Relaxed point defects in Zn4Cd4SeS7 (P1)

Each is one defect in a periodic cell, named by the atoms that it adds and removes. Nearby atoms may have rearranged, and its site needn't be the most stable one. Unless it was free, the lattice is the bulk crystal's, which may come from another functional.

One S vacancy (Cd12S20Se3Zn12, charge +2), relaxed in r2SCAN+rVV10:
47
Lattice="-6.8895 -0.0024 6.5135 -0.0166 -7.9871 6.4989 6.8892 8.0105 6.5101" pbc="T T T"
S 0.446 0.842 2.28
Zn -0.554 -1.036 3.223
S -0.495 -0.858 5.573
S 2.997 4.921 5.604
S -0.71 -5.12 5.804
Se -4.111 1.145 5.762
Se 2.767 1.136 5.805
S -0.644 2.93 5.824
Cd 0.604 -3.049 5.867
Cd -2.853 -1.03 6.448
Zn 0.468 1.006 6.53
Zn 4.042 3.072 6.539
S -3.042 -4.838 8.807
S 0.481 0.873 8.839
S 3.879 3.138 8.839
S -2.931 3.074 8.856
S -2.838 -1.112 8.996
S 0.68 5.129 9.016
S -6.221 -2.926 9.134
S 4.154 -1.067 9.051
S 4.118 6.886 9.079
Cd -4.118 -7.02 9.621
Cd -4.107 0.992 9.711
Cd 2.865 1.014 9.739
Cd 6.218 2.983 9.742
Zn -3.975 -2.971 9.797
Cd -0.507 3.035 9.767
Zn 2.892 5.026 9.758
Cd -0.949 -5.461 9.912
Zn 3.489 -3.009 9.93
Zn -0.886 -0.532 9.922
S -3.837 -3.066 12.117
S -0.467 -0.884 12.092
S 2.943 4.92 12.077
S -0.441 7.055 12.099
Se 2.763 1.112 12.333
S -0.669 2.942 12.299
Zn -6.435 -7.023 12.966
Zn -2.867 -4.941 13.041
Cd 0.624 -2.979 12.993
Zn 0.445 1.047 13.03
Zn 3.977 3.096 12.995
Cd -2.808 -0.984 13.052
Cd 4.11 -1.002 13.058
Cd 0.63 4.984 13.081
S 0.395 0.903 15.335
Zn -0.503 -0.991 16.283

One S vacancy (Cd12S20Se3Zn12, charge -2), relaxed in r2SCAN+rVV10:
47
Lattice="-6.8895 -0.0024 6.5135 -0.0166 -7.9871 6.4989 6.8892 8.0105 6.5101" pbc="T T T"
S 0.449 0.881 2.358
Zn -0.531 -1.024 3.295
Zn 3.752 3.543 5.511
S -0.407 -0.893 5.636
Se -4.174 1.101 5.747
S -0.677 -5.037 5.817
Se 2.839 1.194 5.802
S -0.47 3.095 5.854
Zn 0.337 -7.035 6.52
Cd -2.787 -0.999 6.502
Zn 0.508 1.083 6.505
Cd 0.675 -3.009 6.617
S -2.895 2.992 8.668
S 3.844 3.189 8.743
S 0.458 0.866 8.846
S -2.94 -4.913 8.897
S -2.726 -1.174 9.05
S -6.213 -2.907 9.074
S 4.155 6.848 9.126
S 0.797 -2.899 9.157
S 4.026 -1.199 9.159
S 0.66 5.155 9.168
Cd -4.008 0.947 9.684
Cd 2.883 1.066 9.689
Cd -0.568 3.024 9.735
Cd 6.137 3.061 9.739
Cd -0.546 -4.956 9.827
Zn -3.982 -3.011 9.762
Zn -0.496 -1.033 9.813
Zn 2.909 4.983 9.842
Zn 3.06 -3.237 10.032
S -3.902 -3.08 12.088
S -0.513 -0.912 12.131
S 2.945 4.932 12.184
Se 2.735 1.125 12.342
S -0.767 2.993 12.288
Zn -2.756 -4.95 12.886
Cd 3.607 -1.443 13
Zn 0.362 1.067 12.991
Cd 0.538 5.041 13.004
Cd 1.199 -2.716 13.06
Cd -2.824 -1.016 13.134
Zn 3.995 3.058 13.066
S 0.338 0.918 15.364
Cd 2.778 0.926 16.102
Zn -0.63 -0.998 16.346
S -0.756 -0.902 18.695

One S vacancy (Cd12S20Se3Zn12, charge -1, atomic moments summing to 0.5 μB), relaxed in r2SCAN+rVV10:
47
Lattice="-6.8895 -0.0024 6.5135 -0.0166 -7.9871 6.4989 6.8892 8.0105 6.5101" pbc="T T T"
S 0.431 0.899 2.342
Zn -0.557 -1.008 3.256
S -0.438 -0.911 5.607
S -0.678 -5.034 5.771
Se -4.147 1.117 5.787
Se 2.799 1.185 5.799
S -0.526 3.083 5.882
Zn 3.794 3.476 6.074
Zn 0.341 -7.019 6.498
Cd -2.805 -1.029 6.508
Zn 0.457 1.056 6.499
Cd 0.653 -3.008 6.63
S 3.853 3.216 8.634
S 0.436 0.867 8.837
S -2.927 3.059 8.834
S -2.958 -4.902 8.876
S 4.134 6.859 9.01
S -6.21 -2.882 9.059
S -2.731 -1.171 9.057
S 0.68 5.152 9.066
S 0.797 -2.911 9.196
S 4.049 -1.196 9.174
Cd -4.091 -7.067 9.626
Cd 2.873 1.062 9.61
Cd -4.035 0.932 9.678
Cd -0.54 3.035 9.746
Cd 6.176 3.074 9.694
Cd -0.589 -4.962 9.839
Zn -3.986 -3.009 9.775
Zn -0.503 -1.036 9.818
Zn 2.907 5.02 9.778
Zn 3.036 -3.182 10.127
S -3.917 -3.069 12.11
S -0.486 -0.923 12.139
S 2.971 4.898 12.11
S -0.687 7.073 12.156
Se 2.759 1.092 12.272
S -0.738 3.005 12.286
Cd 3.657 -1.449 12.887
Zn -2.808 -4.903 13.011
Cd 1.132 -2.825 12.962
Zn 0.394 1.067 12.984
Cd 0.595 5.05 13.001
Cd -2.813 -1.02 13.134
Zn 4.01 3.034 13.05
S 0.365 0.925 15.346
Zn -0.586 -0.995 16.31

One Se vacancy (Cd12S21Se2Zn12, charge +2), relaxed in r2SCAN+rVV10:
47
Lattice="-6.8895 -0.0024 6.5135 -0.0166 -7.9871 6.4989 6.8892 8.0105 6.5101" pbc="T T T"
S 0.383 0.91 2.355
Zn -0.556 -1.026 3.214
S -0.383 -0.908 5.549
S 2.978 4.868 5.569
S -0.684 -5.067 5.82
S -0.678 2.999 5.785
Se -4.11 1.071 5.851
Zn 0.38 -6.996 6.508
Cd -2.752 -1.129 6.462
Cd 0.588 -3.023 6.586
Zn -0.077 1.016 6.645
Zn 4.311 3.467 6.683
S -3.01 -4.885 8.844
S 0.409 0.92 8.838
S -2.947 3.165 8.837
S 3.916 3.138 8.857
Cd -4.04 0.946 9.022
S -6.239 -2.89 9.052
S 0.662 -2.865 9.096
S -2.742 -1.163 9.051
S 4.106 -1.106 9.066
S 0.674 5.146 9.09
S 4.113 6.876 9.057
Cd 2.827 0.996 9.628
Cd -4.067 -7.023 9.675
Cd -0.65 -4.938 9.73
Zn -4.024 -2.998 9.713
Zn 2.875 -2.974 9.749
Zn -0.537 -0.996 9.773
Cd 6.298 3.044 9.809
Cd -0.588 3.069 9.771
Zn 2.898 5.036 9.778
S -3.997 -3.081 12.051
S -0.423 -0.876 12.091
S 2.977 4.877 12.084
S -0.48 7.072 12.127
Se 2.744 1.122 12.25
S -0.625 2.891 12.296
Zn -2.92 -4.899 12.985
Cd 4.043 -0.993 13.022
Zn 4.008 3.043 13.039
Cd 0.659 5.004 13.033
Cd 0.672 -2.971 13.081
Zn 0.48 1.009 13.109
Cd -2.549 -1.445 13.155
S 0.412 0.914 15.4
Zn -0.545 -0.976 16.319

One Se vacancy (Cd12S21Se2Zn12, charge -2), relaxed in r2SCAN+rVV10:
47
Lattice="-6.8895 -0.0024 6.5135 -0.0166 -7.9871 6.4989 6.8892 8.0105 6.5101" pbc="T T T"
S 0.581 0.883 2.381
Zn -0.441 -0.988 3.321
S 2.963 4.909 5.525
S -0.216 -0.7 5.616
S -0.633 -5.062 5.814
Se -4.093 1.076 5.772
S -0.688 2.937 5.817
Cd -2.602 -1.011 6.428
Cd 0.668 -2.92 6.468
Zn 1.071 1.498 6.625
Zn 3.173 2.748 6.579
S -2.941 -4.93 8.838
S 4.075 -1.087 8.771
S -2.698 -1.226 8.926
S 0.442 0.891 8.876
S -3.047 2.996 8.925
S 3.911 3.105 8.878
S -6.181 -2.904 9.049
S 0.69 -2.906 9.031
S 0.642 5.091 9.072
S 4.181 6.825 9.109
Cd -4.059 -7.059 9.639
Zn 2.952 -2.954 9.669
Cd 2.845 0.936 9.71
Cd -0.561 -5.004 9.783
Zn -3.926 -3.023 9.772
Zn -0.528 -1.035 9.758
Cd -0.657 2.975 9.836
Cd 6.279 3.04 9.757
Zn 2.88 4.962 9.798
Cd -3.952 0.788 10.202
S -3.855 -3.069 12.105
S -0.53 -0.879 12.088
S 2.948 4.941 12.131
S -0.483 7.096 12.058
Se 2.754 1.109 12.352
S -0.921 2.889 12.37
Cd -3.141 -0.523 12.473
Cd 0.567 -2.949 12.983
Zn 0.358 1.061 12.975
Zn 4.035 3.084 13.014
Cd 0.515 4.905 12.991
Zn -6.416 -7.022 13.063
Zn -2.893 -4.941 13.097
Cd 4.068 -1.088 13.058
S 0.42 0.9 15.334
Zn -0.652 -1.002 16.179

One Cd vacancy (Cd11S21Se3Zn12, charge -2), relaxed in r2SCAN+rVV10:
47
Lattice="-6.8895 -0.0024 6.5135 -0.0166 -7.9871 6.4989 6.8892 8.0105 6.5101" pbc="T T T"
S 0.541 0.877 2.375
Zn -0.497 -0.936 3.247
Se 2.755 1.15 5.547
S -0.497 -0.896 5.6
S 2.989 4.919 5.576
S -0.668 -5.065 5.799
Se -4.127 1.126 5.783
S -0.676 2.913 5.81
Cd 0.631 -2.971 6.53
Zn 0.558 1.015 6.495
Zn 3.952 2.988 6.49
Zn 0.438 -6.983 6.616
Cd -2.809 -0.977 6.678
S 0.422 0.888 8.842
S 3.917 3.14 8.844
S -2.971 -4.859 8.854
S -3.06 3.004 8.899
S 4.113 -1.113 9.012
S -6.207 -2.884 9.083
S 0.681 -2.882 9.075
S 0.664 5.084 9.078
S 4.128 6.865 9.06
S -2.82 -1.012 9.153
Cd 2.82 0.983 9.624
Cd -4.04 -7.006 9.677
Cd -0.546 -5.048 9.744
Zn 2.951 -3.052 9.704
Zn -0.617 -1.035 9.733
Cd -0.734 2.989 9.739
Zn -3.919 -2.908 9.756
Cd 6.291 3.05 9.767
Zn 2.895 5.02 9.782
S -3.913 -3.091 12.1
S -0.467 -0.911 12.097
S 2.989 4.956 12.114
S -0.447 7.107 12.088
Se 2.767 1.139 12.286
S -0.679 2.947 12.32
Cd -2.886 -0.922 12.945
Cd 0.614 -3.017 13.011
Cd 4.08 -1.024 13.019
Zn 0.427 1.018 13.009
Zn 4.024 3.101 13.047
Zn -2.88 -4.907 13.137
Cd 0.63 5.006 13.053
S 0.425 0.907 15.346
Zn -0.561 -1.007 16.251

One Cd vacancy (Cd11S21Se3Zn12, charge -1, atomic moments summing to 0.7 μB), relaxed in r2SCAN+rVV10:
47
Lattice="-6.8895 -0.0024 6.5135 -0.0166 -7.9871 6.4989 6.8892 8.0105 6.5101" pbc="T T T"
S 0.525 0.889 2.363
Zn -0.479 -0.96 3.253
Se 2.743 1.156 5.511
S -0.484 -0.89 5.599
S 2.988 4.918 5.584
S -0.673 -5.064 5.796
Se -4.134 1.118 5.786
S -0.693 2.912 5.824
Cd 0.631 -2.979 6.523
Zn 0.539 1.023 6.5
Zn 3.944 2.988 6.498
Zn 0.418 -6.984 6.601
Cd -2.805 -0.988 6.679
S 0.434 0.876 8.833
S 3.913 3.132 8.842
S -2.968 -4.864 8.858
S -3.032 3.046 8.903
S 4.115 -1.13 9
S -6.194 -2.889 9.077
S 0.666 -2.883 9.07
S 0.668 5.081 9.078
S 4.146 6.874 9.066
S -2.824 -0.995 9.156
Cd 2.832 0.972 9.64
Cd -4.048 -7.01 9.67
Zn 2.916 -3.027 9.728
Zn -0.62 -1.035 9.741
Cd -0.559 -5.03 9.755
Zn -3.911 -2.911 9.751
Cd -0.682 2.975 9.759
Cd 6.29 3.048 9.762
Zn 2.906 5.018 9.782
S -3.908 -3.083 12.1
S -0.463 -0.911 12.096
S 2.993 4.96 12.111
S -0.447 7.102 12.087
Se 2.769 1.14 12.288
S -0.687 2.937 12.323
Cd -2.876 -0.91 12.934
Cd 0.613 -3.014 13.016
Cd 4.082 -1.02 13.024
Zn 0.43 1.015 13.014
Zn 4.02 3.105 13.05
Cd 0.632 5 13.049
Zn -2.909 -4.915 13.124
S 0.423 0.903 15.346
Zn -0.558 -1.01 16.25

One interstitial S atom (Cd12S22Se3Zn12, charge -2), loosely relaxed in r2SCAN+rVV10:
49
Lattice="-6.8895 -0.0024 6.5135 -0.0166 -7.9871 6.4989 6.8892 8.0105 6.5101" pbc="T T T"
S 0.551 0.928 2.263
Zn -0.176 -0.992 3.347
S 3.016 4.875 5.455
S -0.3 -0.898 5.667
Se 2.795 1.127 5.74
S -0.669 -5.004 5.794
S -0.614 2.944 5.762
Cd -2.752 -1.015 6.322
Cd 0.724 -3.035 6.526
Zn 0.493 1.067 6.548
Zn 4.051 3.111 6.47
S -3.05 3.069 8.74
S 3.712 3.35 8.745
S -2.975 -4.97 8.759
S 0.391 0.887 8.84
S -2.744 -1.181 8.906
S -6.08 -2.903 9.004
S 0.645 -2.935 9.04
S 3.991 -1.078 8.983
S 0.243 4.863 9.256
S 4.591 6.876 9.265
Zn 2.673 5.324 9.518
Cd -3.983 0.911 9.623
Cd 2.827 1.122 9.552
Cd -0.628 -5.037 9.722
Zn -3.894 -3.071 9.682
Zn 2.891 -3.008 9.688
Zn -0.553 -1.045 9.691
Cd 6.028 3.325 9.767
Cd -0.839 2.794 9.972
S -3.856 -3.103 12.017
S -0.51 -0.925 11.988
S 2.927 5 11.95
Se -4.135 -6.867 12.139
Se 2.802 1.237 12.139
S -0.489 7.099 12.08
S -0.626 2.799 12.458
Zn -6.447 -6.985 12.933
Zn -2.837 -4.97 12.937
Zn 3.979 3.174 12.927
Cd 0.604 4.973 12.946
Cd -2.79 -1.028 12.984
Cd 0.659 -2.958 13.14
Cd 4.092 -0.998 13.143
Zn 0.573 0.799 13.221
S 1.898 -1.021 14.42
S 0.05 1.153 15.507
Cd 2.742 0.844 15.989
Zn -0.646 -0.982 16.221

One interstitial S atom (Cd12S22Se3Zn12, charge -1, atomic moments summing to 0.7 μB), loosely relaxed in r2SCAN+rVV10:
49
Lattice="-6.8895 -0.0024 6.5135 -0.0166 -7.9871 6.4989 6.8892 8.0105 6.5101" pbc="T T T"
S 0.612 0.962 2.238
Zn -0.08 -0.943 3.311
S 3.015 4.881 5.448
S -0.287 -0.921 5.619
Se -4.108 1.069 5.637
S -0.633 2.898 5.716
S -0.65 -5.035 5.776
Se 2.839 1.117 5.76
Cd -2.705 -1.012 6.388
Cd 0.734 -3.047 6.535
Zn 0.521 1.057 6.493
Zn 4.029 3.109 6.493
S -3.129 3.083 8.723
S -2.999 -5.018 8.814
S 0.345 0.96 8.802
S 3.907 3.204 8.809
S -0.427 5.072 8.785
S -2.716 -1.174 8.945
S -6.044 -2.878 8.963
S 0.606 -2.912 9.048
S 3.785 -0.933 9.026
S 4.68 7.003 9.144
Cd -0.634 -5.05 9.693
Zn -3.86 -3.069 9.692
Zn 2.863 -2.967 9.657
Zn -0.528 -0.992 9.701
Cd -3.944 0.92 9.654
Cd 2.686 1.194 9.723
Zn 3.295 5.2 9.737
Cd 6.263 3.226 9.752
Cd -0.834 2.903 9.862
S -3.844 -3.099 12.023
S -0.476 -0.832 12.011
S 3.023 4.93 12.023
Se 2.745 1.139 12.336
S -0.645 2.981 12.347
Zn -6.434 -7.005 12.924
Zn -2.847 -4.984 12.925
Cd 0.635 -2.96 12.925
Cd 0.648 5.111 12.906
Cd -2.76 -1.057 13.049
Zn 4.034 3.086 13.018
Zn 0.412 1.034 13.075
Cd 3.964 -1.082 13.17
S 1.85 -1.63 14.957
S 0.183 1.061 15.371
Cd 2.707 0.744 16.006
Zn -0.855 -0.853 16.232
S -0.586 -0.851 18.541

One interstitial Se atom (Cd12S21Se4Zn12, charge -2), loosely relaxed in r2SCAN+rVV10:
49
Lattice="-6.8895 -0.0024 6.5135 -0.0166 -7.9871 6.4989 6.8892 8.0105 6.5101" pbc="T T T"
S 0.481 0.876 2.322
Zn -0.551 -0.99 3.235
S -0.59 -1.006 5.557
S 3.331 4.508 5.606
S -0.557 -5.023 5.723
Se -4.13 1.13 5.748
S -0.856 2.875 5.784
Se 2.235 1.201 5.923
Zn 4.516 2.711 6.427
Cd 0.674 -2.976 6.505
Cd -2.84 -0.964 6.626
Zn 0.042 0.92 6.614
Cd 0.937 4.426 6.649
S -2.948 -4.868 8.848
S 4.018 3.011 8.779
S 0.368 0.889 8.903
S -2.922 3.053 8.941
S 4.16 6.825 8.934
S 0.678 -2.939 8.99
S -6.143 -2.841 9.14
S 4.125 -1.205 9.099
S -2.739 -1.137 9.125
S 0.757 4.996 9.114
Cd -4.005 -7.071 9.582
Cd 2.817 0.937 9.691
Cd 6.373 2.998 9.667
Zn 3.021 4.933 9.7
Cd -0.565 -4.986 9.76
Zn -3.925 -2.997 9.823
Zn 2.849 -3.053 9.859
Cd -4.011 0.96 9.931
Zn -0.558 -0.955 10.006
Cd -0.58 2.969 10.059
Se 0.815 -1.321 11.916
S -1.613 0.726 11.939
S 3.173 4.984 12.035
S -3.858 -3.031 12.14
Se 2.997 1.214 12.318
S -0.079 3.281 12.516
Cd 3.985 -1.171 12.838
Zn 0.515 0.933 12.938
Zn -6.46 -6.958 13.012
Zn 4.163 3.157 13.024
Zn -2.972 -4.903 13.15
Cd -3.092 -0.851 13.124
Cd 0.932 5.399 13.118
S 0.482 0.834 15.294
Zn -0.485 -1.067 16.199
S -0.481 -0.818 18.541

One interstitial Se atom (Cd12S21Se4Zn12, charge -1, atomic moments summing to 0.7 μB), loosely relaxed in r2SCAN+rVV10:
49
Lattice="-6.8895 -0.0024 6.5135 -0.0166 -7.9871 6.4989 6.8892 8.0105 6.5101" pbc="T T T"
S 0.478 0.881 2.316
Zn -0.52 -0.996 3.239
S -0.493 -0.939 5.568
S 3.22 4.627 5.636
S -0.583 -5.029 5.731
Se -4.111 1.111 5.775
Se 2.402 1.189 5.844
S -0.804 2.89 5.785
Zn 4.358 2.71 6.432
Zn -2.736 -4.864 6.535
Cd 0.672 -2.99 6.468
Cd -2.785 -0.998 6.566
Zn 0.172 0.993 6.609
Cd 0.864 4.525 6.703
S 3.989 3.024 8.79
S -2.937 -4.882 8.856
S 0.409 0.891 8.888
S -2.918 3.054 8.93
S 0.723 -2.964 8.968
S 4.173 6.829 8.991
S -6.149 -2.859 9.124
S -2.717 -1.166 9.08
S 4.12 -1.188 9.144
S 0.744 5.02 9.156
Cd -3.997 -7.063 9.625
Cd 2.833 0.957 9.724
Cd 6.344 3.01 9.688
Zn 3.013 4.939 9.722
Cd -0.562 -4.988 9.757
Zn -3.929 -3.007 9.793
Zn -0.501 -1.058 9.809
Cd -4.008 0.918 9.797
Zn 2.888 -3.062 9.856
Cd -0.585 2.963 9.993
Se 0.654 -1.241 11.911
S -1.543 0.524 12.002
S -3.864 -3.079 12.111
S 3.133 4.958 12.054
Se 2.942 1.219 12.348
S -0.282 3.276 12.48
Cd 4.03 -1.116 12.92
Zn -6.448 -6.948 13.009
Zn 0.537 1.079 13.014
Zn -2.943 -4.926 13.127
Cd 0.877 5.348 13.102
Cd -3.087 -0.975 13.177
S 0.489 0.86 15.331
Zn -0.49 -1.042 16.222
S -0.483 -0.807 18.556

One interstitial Cd atom (Cd13S21Se3Zn12, charge +2), relaxed in r2SCAN+rVV10:
49
Lattice="-6.8895 -0.0024 6.5135 -0.0166 -7.9871 6.4989 6.8892 8.0105 6.5101" pbc="T T T"
S 0.386 0.882 2.35
Zn -0.547 -1.011 3.301
S -0.46 -0.95 5.62
S 2.936 4.914 5.563
S -0.661 -5.104 5.808
Se -4.158 1.077 5.771
Se 2.764 1.134 5.786
S -0.666 2.844 5.802
Cd -2.836 -1.057 6.447
Cd 0.634 -3.043 6.495
Zn 0.448 0.948 6.532
Zn 4.06 3.04 6.492
S -3.004 -4.885 8.836
S -2.892 2.982 8.805
S 4.002 3.313 8.782
S 0.477 0.828 8.889
S -2.883 -1.164 8.995
S -6.235 -2.873 9.084
S 0.672 -2.888 9.081
S 4.052 -1.128 9.076
S 0.642 5.109 9.101
S 4.105 6.905 9.127
Cd 2.976 1.244 9.492
Cd -4.118 -7.001 9.649
Zn 2.986 -3.196 9.641
Zn -0.754 -1.036 9.67
Cd -4.122 0.937 9.658
Cd -0.65 -5 9.773
Zn -4.032 -3.029 9.77
Cd -0.553 2.982 9.786
Cd 6.335 3.055 9.798
Zn 2.862 5.073 9.79
Cd 1.799 -0.998 10.887
S -3.906 -3.139 12.092
S -0.513 -0.938 12.099
S 2.948 4.866 12.087
S -0.46 7.069 12.108
Se 2.743 1.109 12.268
S -0.661 2.948 12.301
Zn -2.885 -5.005 12.977
Cd -2.941 -1.058 13.039
Zn -6.464 -7.023 13.052
Cd 0.534 -3.126 13.121
Cd 4.168 -1.039 13.149
Zn 0.369 1.048 13.083
Zn 4.09 3.154 13.063
Cd 0.637 5.001 13.077
S 0.357 0.889 15.366
Zn -0.581 -1.008 16.302

One interstitial Zn atom (Cd12S21Se3Zn13, charge +2), relaxed in r2SCAN+rVV10:
49
Lattice="-6.8895 -0.0024 6.5135 -0.0166 -7.9871 6.4989 6.8892 8.0105 6.5101" pbc="T T T"
S 0.408 0.884 2.325
Zn -0.509 -1.009 3.289
S 2.913 4.992 5.548
S -0.445 -0.948 5.598
Se 2.766 1.162 5.733
S -0.701 2.827 5.739
S -0.643 -5.099 5.774
Se -4.122 1.093 5.764
Cd 0.658 -3.035 6.483
Cd -2.806 -1.043 6.473
Zn 0.446 0.961 6.51
Zn -2.734 -4.776 6.578
Zn 4.045 3.016 6.551
S -2.992 -4.873 8.831
S 0.429 0.905 8.837
S -2.956 3.109 8.817
S 3.931 3.201 8.823
S 0.668 -2.865 9.038
S -2.802 -1.128 9.015
S 4.106 -1.098 9.041
S -6.215 -2.877 9.066
S 0.668 5.124 9.096
S 4.131 6.894 9.125
Cd 2.86 1.072 9.534
Cd -4.085 -6.998 9.646
Zn 2.907 -3.009 9.637
Zn -0.608 -1.006 9.639
Cd -4.075 0.977 9.591
Cd -0.61 -4.966 9.708
Zn -3.995 -2.982 9.74
Cd -0.616 3.021 9.755
Cd 6.3 3.068 9.761
Zn 2.896 5.043 9.767
Zn 1.799 -1.021 11.71
S -3.886 -3.106 12.06
S -0.452 -0.92 12.055
S 2.972 4.88 12.073
S -0.387 7.088 12.055
Se 2.745 1.1 12.256
S -0.699 3.004 12.285
Zn -6.427 -6.999 13.034
Zn -2.894 -4.963 13
Cd -2.952 -1.029 13.037
Zn 0.34 1.128 13.072
Cd 0.666 5.015 13.066
Cd 0.48 -3.225 13.153
Cd 4.317 -1.02 13.172
S 0.397 0.923 15.342
Zn -0.556 -0.979 16.241

S in place of one Cd atom (Cd11S22Se3Zn12, charge +2), relaxed in r2SCAN+rVV10:
48
Lattice="-6.8895 -0.0024 6.5135 -0.0166 -7.9871 6.4989 6.8892 8.0105 6.5101" pbc="T T T"
S 0.699 0.891 2.566
Zn -0.562 -1.215 3.369
Se 2.682 1.136 5.516
S -0.504 -0.961 5.635
S 2.955 4.956 5.563
S -0.657 -5.106 5.833
Se -4.026 1.102 5.812
S -0.674 2.971 5.865
Zn 0.321 0.994 6.476
Zn 4.117 3.24 6.481
Cd 0.616 -3.042 6.558
Cd -2.855 -1.092 6.583
S -2.947 -4.918 8.833
S 0.423 0.911 8.776
S 3.881 3.119 8.763
S -2.981 3.225 8.893
S -6.222 -2.955 9.046
S 4.103 -1.063 8.981
S 4.189 6.894 9.046
S 0.634 -2.844 9.076
S -2.822 -1.2 9.116
S 0.68 5.144 9.091
Cd -4.058 -7.042 9.665
Zn 2.873 -2.883 9.749
S -4.245 0.99 9.725
Cd 2.803 1.003 9.667
Cd -0.573 3.035 9.744
Zn 2.925 5.026 9.738
Zn -4.024 -3.086 9.787
Zn -0.565 -0.949 9.753
Cd 6.23 2.99 9.774
Cd -0.673 -4.822 9.869
S -3.953 -3.111 12.103
S -0.47 -0.871 12.067
S 2.995 4.888 12.066
S -0.44 7.079 12.129
Se 2.749 1.126 12.282
S -0.648 2.902 12.276
Zn -6.352 -6.997 12.837
Cd -2.781 -1.085 12.97
Cd 4.077 -0.988 13.011
Zn 4.018 3.05 13.014
Cd 0.653 4.964 13.004
Zn -2.893 -4.903 13.089
Cd 0.625 -2.931 13.068
Zn 0.449 1.007 13.058
S 0.431 0.905 15.372
Zn -0.564 -0.979 16.28

S in place of one Cd atom (Cd11S22Se3Zn12, charge +1, atomic moments summing to 0.7 μB), relaxed in r2SCAN+rVV10:
48
Lattice="-6.8895 -0.0024 6.5135 -0.0166 -7.9871 6.4989 6.8892 8.0105 6.5101" pbc="T T T"
S 0.462 0.91 2.587
Zn -0.561 -1.158 3.343
S 2.97 4.963 5.547
S -0.507 -0.964 5.628
Se 2.622 1.135 5.576
S -0.673 -5.092 5.825
S -0.671 2.969 5.829
Se -4.048 1.097 5.862
Zn 4.064 3.185 6.437
Zn 0.283 0.993 6.515
Cd 0.626 -3.028 6.557
Cd -2.841 -1.104 6.618
S 3.905 3.123 8.749
S -2.992 -4.941 8.833
S 0.455 0.9 8.802
S -2.875 3.221 8.87
S 4.129 -1.052 8.958
S -6.2 -2.918 9.053
S 0.719 -2.87 9.07
S -2.69 -1.242 9.096
S 0.702 5.151 9.081
S 4.166 6.883 9.05
Cd -4.063 -7.055 9.72
Zn 2.959 -2.929 9.714
Cd 2.839 1.005 9.653
Zn 2.93 5.015 9.734
Cd -0.695 -4.796 9.821
Zn -3.965 -3.033 9.754
Zn -0.505 -0.999 9.751
S -4.484 0.981 9.803
Cd -0.541 3.032 9.755
Cd 6.258 3.025 9.762
S -3.952 -3.118 12.077
S -0.462 -0.88 12.079
S 2.984 4.891 12.06
S -0.44 7.085 12.127
Se 2.754 1.124 12.272
S -0.655 2.904 12.292
Zn -6.383 -6.985 12.881
Cd -2.809 -1.067 12.925
Cd 4.078 -0.993 13.018
Zn 4.002 3.058 13.024
Cd 0.648 4.967 13.019
Zn -2.873 -4.883 13.097
Cd 0.629 -2.951 13.053
Zn 0.453 1.005 13.054
S 0.439 0.916 15.375
Zn -0.555 -0.976 16.268

Cd in place of one S atom (Cd13S20Se3Zn12, charge +4), relaxed in r2SCAN+rVV10:
48
Lattice="-6.8895 -0.0024 6.5135 -0.0166 -7.9871 6.4989 6.8892 8.0105 6.5101" pbc="T T T"
Zn -0.711 -1.459 3.485
S -0.42 -0.93 5.624
S 2.837 4.636 5.573
S -0.671 2.879 5.832
S -0.689 -5.06 5.898
Se 2.796 1.039 5.883
Se -3.984 1.087 5.907
Zn 0.478 1.009 6.548
Cd 0.717 -2.976 6.576
Cd -2.705 -1.072 6.641
Zn 4.076 2.985 6.593
Cd -1.791 -6.998 7.454
S -2.989 -4.917 8.781
S 0.411 0.947 8.856
S -2.913 3.124 8.883
S 3.937 3.173 8.896
S 4.251 7.015 8.896
S -6.168 -2.918 9.071
S 0.733 -2.812 9.063
S -2.676 -1.226 9.122
S 4.09 -1.132 9.143
S 0.669 5.18 9.1
Cd 2.819 1.003 9.595
Cd 6.277 3.03 9.741
Zn 2.837 4.977 9.722
Cd -4.089 -7.034 9.806
Zn 2.918 -3.033 9.787
Zn -0.44 -0.949 9.835
Cd -0.537 3.078 9.824
Zn -3.997 -2.964 9.858
Cd -3.492 0.976 9.91
Cd -0.84 -4.431 9.99
S 2.912 5.103 12.022
S -3.879 -3.115 12.128
S -0.428 -0.886 12.148
S -0.555 7.11 12.195
Zn -6.297 -6.955 12.268
Se 2.757 1.153 12.299
S -0.64 2.922 12.358
Cd 3.791 -1.263 12.681
Zn 3.844 3.284 12.891
Cd 0.597 4.986 13.048
Zn -2.834 -4.884 13.102
Cd 0.535 -3.011 13.097
Cd -2.747 -1.088 13.12
Zn 0.422 1.017 13.124
S 0.44 0.896 15.456
Zn -0.603 -0.998 16.285

Cd in place of one S atom (Cd13S20Se3Zn12, charge -2), relaxed in r2SCAN+rVV10:
48
Lattice="-6.8895 -0.0024 6.5135 -0.0166 -7.9871 6.4989 6.8892 8.0105 6.5101" pbc="T T T"
S 0.445 0.928 2.329
Zn -0.528 -0.974 3.24
Cd 2.849 4.055 5.201
S -0.416 -0.764 5.554
Se -4.154 1.096 5.719
S -0.646 -5.063 5.815
Se 2.857 1.318 5.833
S -0.529 3.107 5.786
Cd 0.62 -2.936 6.314
Cd -2.754 -0.985 6.478
Zn 0.525 1.16 6.479
Cd 3.822 6.2 6.697
Zn 4.703 3.691 6.938
S -2.902 3.055 8.58
S 0.545 -2.782 8.812
S 0.446 0.964 8.823
S -2.943 -4.88 8.865
S 4.08 -1.164 8.994
S -2.813 -1.055 9.019
S -6.22 -2.881 9.063
S 3.92 3.048 9.054
S 0.654 5.126 9.238
S 4.126 6.846 9.211
Zn 2.787 -3.059 9.414
Cd -4.079 -7.037 9.585
Zn -3.966 -2.961 9.701
Zn -0.574 -0.93 9.694
Cd -4.049 1.085 9.714
Cd -0.521 -4.883 9.779
Cd 2.802 0.885 9.81
Cd 6.333 2.999 9.8
Cd -0.673 3.052 9.798
Zn 2.898 4.982 9.901
S -3.882 -3.063 12.022
S -0.56 -0.792 12.005
S 3.035 4.895 12.215
S -0.329 2.853 12.321
Se 2.993 0.849 12.433
Zn -2.766 -4.975 12.803
Zn -6.486 -7.025 13.016
Cd -2.85 -0.941 12.993
Zn 0.648 0.914 13.009
Zn 4.016 2.965 13.042
Cd 0.633 5.117 12.977
Cd 0.978 -2.529 13.126
S 0.387 0.85 15.353
Zn -0.61 -1.018 16.376
S -0.668 -0.86 18.682
